Relaxed surfaces of ZrTaN (P4/nmm)

Miller indices refer to the conventional cell with roughly a = 3.3 Å, c = 7.7 Å. A slab's termination, or an adsorbate's site, needn't be the most stable one. Unless it was free, the lattice is the bulk crystal's, which may come from another functional.

A (110) slab (10 N, 10 Ta and 10 Zr atoms), relaxed in PBEsol:
30
Lattice="4.6697 0 0 0 7.7956 0 0 0 24.3394" pbc="T T F"
N 2.335 1.116 7.505
Ta 2.335 3.172 7.453
Ta 0 4.623 7.453
N 0 6.679 7.505
Zr 0 1.079 7.653
Zr 2.335 6.717 7.653
Ta 0 3.231 9.803
Ta 2.335 4.565 9.803
N 0 1.088 9.858
Zr 2.335 1.148 9.876
Zr 0 6.648 9.876
N 2.335 6.708 9.858
Zr 0 1.138 12.17
N 2.335 1.093 12.17
Ta 2.335 3.224 12.17
Ta 0 4.571 12.17
N 0 6.703 12.17
Zr 2.335 6.658 12.17
N 0 1.088 14.482
Zr 2.335 1.148 14.463
Ta 0 3.231 14.536
Ta 2.335 4.565 14.536
Zr 0 6.648 14.463
N 2.335 6.708 14.482
Zr 0 1.079 16.687
Zr 2.335 6.717 16.687
N 2.335 1.116 16.834
N 0 6.679 16.834
Ta 2.335 3.172 16.887
Ta 0 4.623 16.887

A (001) slab (4 N, 4 Ta and 4 Zr atoms), relaxed in PBEsol:
12
Lattice="3.302 0 0 0 3.302 0 0 0 28.3925" pbc="T T F"
N 0.825 0.825 7.464
Zr 2.476 2.476 7.67
Ta 0.825 0.825 9.619
Ta 2.476 2.476 10.991
Zr 0.825 0.825 13.083
N 2.476 2.476 13.098
N 0.825 0.825 15.295
Zr 2.476 2.476 15.309
Ta 0.825 0.825 17.401
Ta 2.476 2.476 18.774
Zr 0.825 0.825 20.722
N 2.476 2.476 20.929

A (321) slab (24 N, 24 Ta and 24 Zr atoms), relaxed in PBEsol:
72
Lattice="9.0872 0 0 3.0881 10.2835 0 0 0 25.7164" pbc="T T F"
Zr 6.37 7.51 7.714
Ta 9.234 6.919 7.775
N 4.572 6.428 7.901
Ta 2.703 5.704 8.004
N 7.596 5.722 7.998
Zr 5.736 4.601 8.432
Ta 2.708 2.974 8.577
Zr 8.787 3.853 8.59
N 6.92 2.665 8.672
Ta 5.134 1.633 8.818
N 0.967 1.917 8.869
Zr 8.148 0.832 9.258
Zr 2.13 0.018 9.436
Ta 8.257 9.216 9.381
N 3.372 9.194 9.636
Ta 10.732 8.077 9.749
N 6.407 8.296 9.773
Zr 4.507 7.182 10.063
Zr 7.64 6.322 10.291
Ta 10.612 5.437 10.419
N 5.723 5.197 10.541
Ta 3.876 4.146 10.732
N 8.788 4.328 10.726
Zr 6.881 3.208 11.006
Zr 0.987 2.451 11.176
Ta 3.989 1.535 11.307
N 8.146 1.306 11.409
Ta 6.297 0.206 11.593
N 2.141 0.452 11.578
Zr 3.3 9.635 11.923
Zr 6.474 8.807 12.032
Ta 9.468 7.894 12.228
N 4.56 7.702 12.297
Ta 2.742 6.627 12.535
N 7.63 6.846 12.512
Zr 5.716 5.711 12.779
Zr 8.859 4.912 12.938
N 6.945 3.777 13.204
Ta 2.746 3.996 13.181
N 0.927 2.921 13.419
Ta 5.107 2.729 13.489
Zr 8.101 1.817 13.685
Zr 2.188 0.988 13.794
Ta 5.19 0.133 14.123
N 3.347 10.171 14.139
N 6.429 9.318 14.307
Ta 10.586 9.088 14.41
Zr 4.501 8.173 14.54
Zr 7.693 7.416 14.71
N 5.787 6.296 14.99
Ta 10.699 6.477 14.984
N 8.852 5.426 15.176
Ta 3.963 5.187 15.297
Zr 6.935 4.301 15.426
Zr 10.068 3.441 15.654
N 8.168 2.328 15.943
Ta 3.843 2.546 15.968
N 2.116 1.429 16.081
Zr 0.27 0.322 16.28
Ta 6.318 1.407 16.335
Zr 6.427 9.791 16.458
N 4.521 8.706 16.848
Ta 9.441 8.99 16.898
N 7.654 7.958 17.045
Zr 5.788 6.77 17.126
Ta 2.78 7.649 17.139
Zr 8.839 6.022 17.285
Ta 2.785 4.919 17.713
N 6.979 4.901 17.718
N 10.003 4.195 17.816
Ta 5.341 3.704 17.941
Zr 8.205 3.113 18.002

A (211) slab (16 N, 16 Ta and 16 Zr atoms), relaxed in PBEsol:
48
Lattice="7.3835 0 0 -2.9534 7.9342 0 0 0 26.2909" pbc="T T F"
Zr 3.41 1.825 7.745
Ta 5.292 4.064 7.85
N 0.51 7.67 8.07
Ta 0.25 5.685 8.246
N 5.529 2.091 8.27
Zr 2.599 7.873 8.831
Zr 0.266 2.262 9.072
Ta 2.624 4.434 9.132
N 0.343 0.124 9.417
N 2.531 2.391 9.668
Ta 4.838 5.998 9.688
Zr 2.533 0.193 10.11
Zr 4.764 2.548 10.459
Ta -0.39 4.736 10.701
N 4.793 0.343 10.853
N -0.371 2.631 11.146
Ta 1.843 6.159 11.16
Zr 7.011 0.456 11.615
Zr 1.857 2.827 11.822
Ta 4.062 5.032 12.165
N 1.837 0.646 12.281
N 4.054 2.937 12.585
Ta -1.105 6.5 12.664
Zr 4.065 0.727 13.01
Zr -1.111 3.121 13.281
Ta 1.105 5.282 13.627
N 6.283 0.911 13.706
N 1.117 3.201 14.01
Ta 3.321 6.75 14.126
Zr 1.096 1.02 14.469
Zr 3.326 3.392 14.675
N 3.325 1.217 15.145
Ta -1.843 5.623 15.131
N 5.544 3.504 15.438
Ta 0.39 7.046 15.59
Zr 5.573 1.3 15.832
Zr 0.42 3.654 16.181
N 0.422 1.457 16.623
Ta 2.546 5.784 16.603
N 2.611 3.724 16.874
Zr 2.687 1.585 17.219
Ta -2.624 7.347 17.159
Zr 4.785 3.909 17.46
N 4.808 1.757 18.021
Ta -0.25 6.097 18.045
N -0.51 4.112 18.22
Ta 2.091 7.718 18.441
Zr -0.457 2.023 18.546

A (210) slab (14 N, 14 Ta and 14 Zr atoms), relaxed in PBEsol:
42
Lattice="7.3835 0 0 0 7.7956 0 0 0 24.5985" pbc="T T F"
Ta 0.983 4.703 7.53
N 1.295 6.657 7.647
Zr 1.277 1.014 7.738
N 3.343 1.098 8.245
Ta 3.231 3.243 8.218
Zr 3.343 6.651 8.44
Ta 5.61 4.616 8.824
N 5.501 6.68 9.044
Zr 5.419 1.092 9.096
N 0.327 1.072 9.701
Ta 0.38 3.195 9.683
Zr 0.309 6.648 9.724
Zr 2.582 1.123 10.504
Ta 2.567 4.57 10.459
N 2.584 6.701 10.496
Ta 4.805 3.262 11.13
N 4.818 1.084 11.189
Zr 4.805 6.624 11.291
Zr 7.029 1.143 11.897
Ta 7.015 4.574 11.915
N 7.023 6.706 11.904
N 1.837 1.089 12.694
Ta 1.846 3.221 12.684
Zr 1.832 6.653 12.701
Zr 4.055 1.172 13.307
N 4.042 6.711 13.41
Ta 4.056 4.533 13.469
N 6.276 1.094 14.103
Ta 6.293 3.225 14.14
Zr 6.278 6.672 14.094
Zr 1.167 1.148 14.874
Ta 1.096 4.601 14.915
N 1.15 6.724 14.898
Zr 3.441 6.703 15.502
N 3.359 1.115 15.554
Ta 3.25 3.18 15.775
Zr 5.517 1.145 16.159
Ta 5.629 4.553 16.38
N 5.517 6.698 16.353
Zr 0.2 6.782 16.861
N 0.182 1.138 16.952
Ta 0.494 3.093 17.068

A (111) slab (10 N, 10 Ta and 10 Zr atoms), relaxed in PBEsol:
30
Lattice="4.6697 0 0 2.3349 8.1378 0 0 0 25.7819" pbc="T T F"
Ta 4.67 4.114 7.787
N 4.67 6.069 8.099
Zr 2.335 6.098 8.278
N 4.67 0.005 8.77
Zr 4.67 8.12 8.886
Ta 4.67 1.928 9.394
Ta 2.335 3.458 9.452
Zr 4.67 5.341 10.389
N 2.335 5.39 10.388
Zr 2.335 7.542 11.05
N 4.67 7.512 11.01
Ta 2.335 1.455 11.519
Ta 4.67 2.701 11.981
Zr 2.335 4.687 12.554
N 4.67 4.76 12.576
N 2.335 6.827 13.206
Zr 4.67 6.899 13.228
Ta 4.67 0.747 13.801
Ta 2.335 1.993 14.263
Zr 4.67 4.044 14.732
N 2.335 4.074 14.772
Zr 2.335 6.245 15.393
N 4.67 6.196 15.394
Ta 4.67 8.129 16.33
Ta 4.67 1.52 16.388
Zr 2.335 3.466 16.896
N 4.67 3.444 17.012
Zr 4.67 5.488 17.504
N 2.335 5.517 17.683
Ta 2.335 7.472 17.995

A (312) slab (22 N, 22 Ta and 22 Zr atoms), relaxed in PBEsol:
66
Lattice="9.0872 0 0 4.2879 9.2735 0 0 0 26.6637" pbc="T T F"
Zr 7.516 7.904 7.773
Ta 10.392 7.424 8.05
N 5.726 6.929 8.276
Ta 3.86 6.233 8.539
N 8.78 6.295 8.561
Zr 2.125 1.627 8.707
Ta 5.041 0.777 8.827
N 0.35 0.712 9.272
Zr 6.92 5.327 9.283
Ta 11.9 9.184 9.535
Zr 9.992 4.72 9.642
N 7.572 9.233 9.56
Ta 3.956 3.773 9.838
N 8.138 3.658 10.154
Zr 5.685 8.22 10.158
Ta 6.358 2.617 10.504
N 2.148 2.895 10.491
Zr 8.822 7.541 10.599
Ta 11.82 6.771 10.927
Zr 9.317 1.959 11.125
N 6.915 6.492 11.149
Zr 3.355 1.136 11.532
Ta 5.047 5.551 11.606
N 10.007 5.776 11.565
Ta 6.361 0.368 11.969
N 1.444 0.179 12.141
Zr 8.093 4.777 12.198
Zr 2.18 4.055 12.503
N 8.811 8.687 12.556
Ta 13.016 8.519 12.659
Ta 5.169 3.246 12.956
N 9.341 3.078 13.137
Zr 6.897 7.674 13.164
N 3.346 2.312 13.526
Zr 10.078 6.989 13.499
Ta 7.518 2.144 13.708
Ta 3.959 6.144 14.005
N 8.164 5.976 14.108
Zr 1.42 1.335 14.161
Zr 4.593 0.613 14.466
N 11.243 5.212 14.523
Ta 6.326 5.022 14.695
Zr 9.332 4.254 15.131
N 6.967 8.887 15.098
Ta 11.927 9.112 15.058
Zr 3.369 3.431 15.539
N 10.059 8.172 15.515
Ta 5.155 7.893 15.737
Zr 8.153 7.123 16.064
N 1.451 2.495 16.173
Ta 6.329 2.773 16.16
N 4.548 1.732 16.509
Zr 11.289 6.444 16.506
Ta 8.73 1.617 16.826
Zr 2.694 0.67 17.022
N 9.403 5.43 17.104
Ta 5.075 5.48 17.129
Zr 5.767 0.063 17.381
N 3.249 4.679 17.391
Ta 7.646 4.613 17.837
Zr 10.562 3.763 17.957
Ta 4.027 8.43 18.125
N 8.195 8.368 18.103
N 11.249 7.734 18.387
Ta 6.583 7.24 18.614
Zr 9.459 6.759 18.891

A (212) slab (16 N, 16 Ta and 16 Zr atoms), relaxed in PBEsol:
48
Lattice="7.3835 0 0 1.4767 8.3363 0 0 0 25.9549" pbc="T T F"
N 7.981 8.233 7.829
Ta 5.211 4.881 8.045
Ta 7.612 6.397 8.202
Zr 3.257 2.724 8.31
Zr 1.082 0.284 8.397
N 5.464 3.053 8.802
N 3.333 0.714 8.94
Ta 2.638 5.484 9.337
Zr 5.548 0.943 9.493
Zr 7.659 3.286 9.51
Ta 4.883 7.076 9.584
N 2.539 3.549 10.19
N 0.353 1.2 10.265
Ta 7.009 5.994 10.797
Zr 4.775 3.804 10.903
Zr 2.558 1.451 10.994
Ta 1.839 7.521 11.02
N 4.798 1.722 11.642
N 7.011 4.01 11.553
Zr 1.844 4.309 12.212
Ta 4.061 6.536 12.182
Zr 7.013 1.943 12.33
Ta 6.28 8.101 12.361
N 4.065 4.563 12.933
N 1.842 2.238 13.022
Zr 6.277 4.858 13.624
Ta 8.487 7.036 13.594
Zr 4.063 2.492 13.743
Ta 1.846 0.265 13.773
N 1.109 5.08 14.312
N 6.279 2.791 14.402
Ta 5.544 7.617 14.935
Zr 3.349 5.35 14.961
Zr 1.131 2.997 15.052
Ta 6.281 0.808 15.157
N 5.554 5.601 15.69
N 3.368 3.252 15.765
Zr 5.631 3.515 16.444
Ta 2.5 8.061 16.371
Zr 7.742 5.858 16.462
Ta 3.268 1.317 16.618
N 2.573 6.087 17.015
N 7.826 3.749 17.153
Zr 2.65 4.077 17.644
Zr 4.825 6.517 17.558
Ta 5.679 0.404 17.753
Ta 0.695 1.92 17.91
N 6.786 6.905 18.126

A (210) slab (28 N, 28 Ta and 28 Zr atoms), relaxed in PBEsol:
84
Lattice="7.7956 0 0 0 14.7669 0 0 0 25.3368" pbc="T T F"
Ta 4.717 1.215 7.532
N 6.662 0.907 7.639
Zr 1.023 0.919 7.747
Ta 3.236 13.709 8.218
Ta 3.096 6.413 8.28
N 1.109 13.61 8.253
N 1.136 6.108 8.376
Zr 6.761 6.136 8.471
Zr 6.678 13.619 8.453
Ta 4.564 4.056 8.845
Ta 4.611 11.447 8.937
N 6.689 4.099 9.03
N 6.685 11.413 8.98
Zr 1.125 4.058 9.146
Zr 1.102 11.522 9.115
Ta 3.147 9.166 9.557
N 1.077 1.836 9.74
Ta 3.218 1.832 9.677
Zr 6.641 1.905 9.726
N 1.109 9.306 9.763
Zr 6.72 9.337 9.837
Ta 4.591 7.026 10.431
N 6.715 7.051 10.437
Ta 4.58 14.404 10.441
Zr 1.143 7.068 10.457
Zr 1.123 14.397 10.499
N 6.705 14.4 10.507
Ta 3.244 4.816 11.146
N 1.092 4.797 11.203
N 1.089 12.168 11.221
Ta 3.233 12.19 11.179
Zr 6.649 4.796 11.272
Zr 6.646 12.177 11.26
Zr 1.138 2.552 11.926
Ta 4.565 2.592 11.91
N 6.699 2.577 11.923
Ta 4.539 9.958 11.862
N 6.71 9.957 11.919
Zr 1.168 9.987 11.983
N 1.093 0.369 12.668
Ta 3.222 0.369 12.668
Zr 6.641 0.369 12.668
N 1.102 7.753 12.668
Ta 3.22 7.753 12.668
Zr 6.671 7.753 12.668
Zr 1.168 5.519 13.354
N 6.71 5.548 13.417
Ta 4.565 12.913 13.426
N 6.699 12.929 13.414
Zr 1.138 12.953 13.411
Ta 4.539 5.547 13.475
N 1.089 3.337 14.116
Zr 6.646 3.328 14.077
N 1.092 10.708 14.133
Zr 6.649 10.709 14.065
Ta 3.233 3.315 14.158
Ta 3.244 10.69 14.191
Zr 1.123 1.108 14.838
N 6.705 1.105 14.83
Ta 4.58 1.102 14.896
Zr 1.143 8.437 14.879
Ta 4.591 8.48 14.906
N 6.715 8.454 14.9
Zr 6.72 6.168 15.5
N 1.109 6.199 15.574
Zr 6.641 13.6 15.611
N 1.077 13.669 15.597
Ta 3.218 13.673 15.66
Ta 3.147 6.339 15.78
Zr 1.102 3.983 16.222
Zr 1.125 11.447 16.19
N 6.689 11.406 16.307
Ta 4.611 4.058 16.4
N 6.685 4.092 16.357
Ta 4.564 11.449 16.491
Zr 6.678 1.886 16.884
Zr 6.761 9.37 16.865
N 1.136 9.398 16.961
Ta 3.236 1.796 17.119
N 1.109 1.896 17.084
Ta 3.096 9.093 17.057
Zr 1.023 14.586 17.59
N 6.662 14.598 17.698
Ta 4.717 14.29 17.805

A (310) slab (20 N, 20 Ta and 20 Zr atoms), relaxed in PBEsol:
60
Lattice="7.7956 0 0 0 10.4418 0 0 0 24.3976" pbc="T T F"
Ta 3.096 4.542 7.51
Ta 4.7 9.763 7.51
N 1.141 4.831 7.655
Zr 6.77 4.78 7.747
Zr 1.025 10.001 7.747
N 6.655 10.052 7.655
Ta 3.224 1.572 8.404
Ta 4.572 6.793 8.404
N 1.105 1.503 8.577
N 6.69 6.724 8.577
Zr 6.674 1.53 8.701
Zr 1.121 6.751 8.701
Zr 1.158 3.576 9.589
Ta 4.573 3.645 9.552
N 6.718 3.657 9.614
Zr 6.638 8.797 9.589
N 1.077 8.878 9.614
Ta 3.223 8.866 9.552
Ta 4.566 0.509 10.577
Ta 3.229 5.73 10.577
Zr 1.127 0.505 10.691
N 6.698 0.508 10.659
N 1.098 5.729 10.659
Zr 6.668 5.726 10.691
N 1.1 2.62 11.669
Ta 3.23 2.595 11.668
Zr 6.651 2.634 11.664
Ta 4.565 7.816 11.668
N 6.696 7.841 11.669
Zr 1.145 7.855 11.664
Zr 1.145 4.675 12.734
Ta 4.565 4.715 12.73
N 6.696 4.689 12.728
N 1.1 9.91 12.728
Ta 3.23 9.935 12.73
Zr 6.651 9.896 12.734
Zr 1.127 1.584 13.707
N 6.698 1.58 13.739
N 1.098 6.801 13.739
Zr 6.668 6.805 13.707
Ta 4.566 1.58 13.82
Ta 3.229 6.801 13.82
N 1.077 3.653 14.784
Ta 3.223 3.664 14.846
Zr 6.638 3.733 14.809
Ta 4.573 8.885 14.846
N 6.718 8.873 14.784
Zr 1.158 8.954 14.809
Zr 6.674 0.558 15.697
Zr 1.121 5.779 15.697
N 1.105 0.585 15.821
N 6.69 5.806 15.821
Ta 3.224 0.516 15.994
Ta 4.572 5.737 15.994
Zr 1.025 2.529 16.651
N 6.655 2.478 16.742
N 1.141 7.699 16.742
Zr 6.77 7.75 16.651
Ta 4.7 2.767 16.888
Ta 3.096 7.988 16.888
